Relaxed surfaces of Ba2ZnP2 (Ibam)

Miller indices refer to the conventional cell with roughly a = 13.1 Å, b = 6.7 Å, c = 6.4 Å. A slab's termination, or an adsorbate's site, needn't be the most stable one. Unless it was free, the lattice is the bulk crystal's, which may come from another functional.

A (100) slab (8 Ba, 8 P and 4 Zn atoms), relaxed in r2SCAN+rVV10:
20
Lattice="6.3671 0 0 0 6.7465 0 0 0 26.0517" pbc="T T F"
Ba 3.184 1.973 7.919
Ba 0 4.774 7.919
P 0 1.372 8.402
P 3.184 5.375 8.402
Zn 1.592 0 9.772
Zn 4.775 0 9.772
P 3.184 1.347 11.117
P 0 5.4 11.117
Ba 0 2.098 11.582
Ba 3.184 4.649 11.582
Ba 3.184 1.275 14.47
Ba 0 5.471 14.47
P 0 2.026 14.935
P 3.184 4.72 14.935
Zn 1.592 3.373 16.279
Zn 4.775 3.373 16.279
P 3.184 2.001 17.649
P 0 4.745 17.649
Ba 0 1.4 18.132
Ba 3.184 5.346 18.132

A (010) slab (16 Ba, 16 P and 8 Zn atoms), relaxed in r2SCAN+rVV10:
40
Lattice="6.3671 0 0 0 13.1439 0 0 0 29.293" pbc="T T F"
Zn 4.775 0 8.577
Ba 6.266 4.793 9.145
Ba 3.285 8.351 9.145
P 6.149 1.567 9.283
P 3.402 11.577 9.283
Ba 2.869 1.942 10.048
P 3.169 5.198 9.959
P 0.014 7.946 9.959
Ba 0.315 11.202 10.048
Zn 1.592 6.572 11.234
Zn 4.775 6.572 11.299
Ba 6.247 1.858 12.583
P 6.365 5.17 12.593
P 3.186 7.973 12.593
Ba 3.304 11.285 12.583
P 3.149 1.385 13.31
P 0.035 11.759 13.31
Ba 3.15 4.751 13.357
Ba 0.033 8.393 13.357
Zn 1.592 0 14.598
Zn 4.775 0 14.695
Ba 6.334 4.751 15.936
Ba 3.217 8.393 15.936
P 6.332 1.385 15.983
P 3.218 11.759 15.983
Ba 3.063 1.858 16.71
P 3.181 5.17 16.7
P 0.002 7.973 16.7
Ba 0.12 11.285 16.71
Zn 1.592 6.572 17.993
Zn 4.775 6.572 18.059
Ba 6.052 1.942 19.245
Ba 3.499 11.202 19.245
P 6.353 5.198 19.334
P 3.198 7.946 19.334
P 2.966 1.567 20.01
P 0.218 11.577 20.01
Ba 3.083 4.793 20.148
Ba 0.101 8.351 20.148
Zn 1.592 0 20.716

A (101) slab (12 Ba, 12 P and 6 Zn atoms), relaxed in r2SCAN+rVV10:
30
Lattice="6.7465 0 0 -3.3732 7.3024 0 0 0 31.7852" pbc="T T F"
P -1.702 4.001 7.951
Ba 1.64 4.253 8.135
Zn 5.281 1.832 8.281
Ba -1.518 7.048 9.279
P 1.923 7.237 9.499
P 1.391 2.611 10.817
Ba 4.646 3.138 11.09
Zn -0.024 0.77 11.575
Ba 1.271 5.637 12.232
P -2.064 6.104 12.384
P 5.404 1.232 13.626
Ba 2.087 1.666 13.835
Zn 3.373 6.617 14.442
Ba -1.303 4.269 15.111
P 2.045 4.684 15.297
P -2.045 7.145 16.489
Ba 4.676 0.258 16.675
Zn 3.373 5.213 17.344
Ba 1.286 2.861 17.951
P 4.716 3.294 18.159
P 2.064 5.725 19.402
Ba -1.271 6.192 19.553
Zn 3.397 3.756 20.21
Ba 5.474 1.389 20.696
P 1.982 1.916 20.968
P -1.923 4.592 22.286
Ba 1.518 4.781 22.506
Zn 4.839 2.694 23.504
Ba 1.734 0.273 23.651
P 5.075 0.526 23.834

A (100) slab (12 Ba, 12 P and 6 Zn atoms), relaxed in r2SCAN+rVV10 with the first 10 atoms held:
30
Lattice="6.3671 0 0 0 6.7465 0 0 0 32.6236" pbc="T T F"
Ba 3.184 1.299 14.472
Ba 0 5.448 14.472
P 0 2.039 14.929
P 3.184 4.707 14.929
Zn 1.592 3.373 16.312
Zn 4.775 3.373 16.312
P 3.184 2.039 17.694
P 0 4.707 17.694
Ba 0 1.299 18.152
Ba 3.184 5.448 18.152
Ba 3.184 1.973 7.919
Ba 0 4.774 7.919
P 0 1.372 8.402
P 3.184 5.375 8.402
Zn 1.592 0 9.772
Zn 4.775 0 9.772
P 3.184 1.347 11.117
P 0 5.4 11.117
Ba 0 2.098 11.582
Ba 3.184 4.649 11.582
Ba 3.184 2.098 21.042
Ba 0 4.649 21.042
P 0 1.347 21.506
P 3.184 5.4 21.506
Zn 1.592 0 22.851
Zn 4.775 0 22.851
P 3.184 1.372 24.221
P 0 5.375 24.221
Ba 0 1.973 24.704
Ba 3.184 4.774 24.704
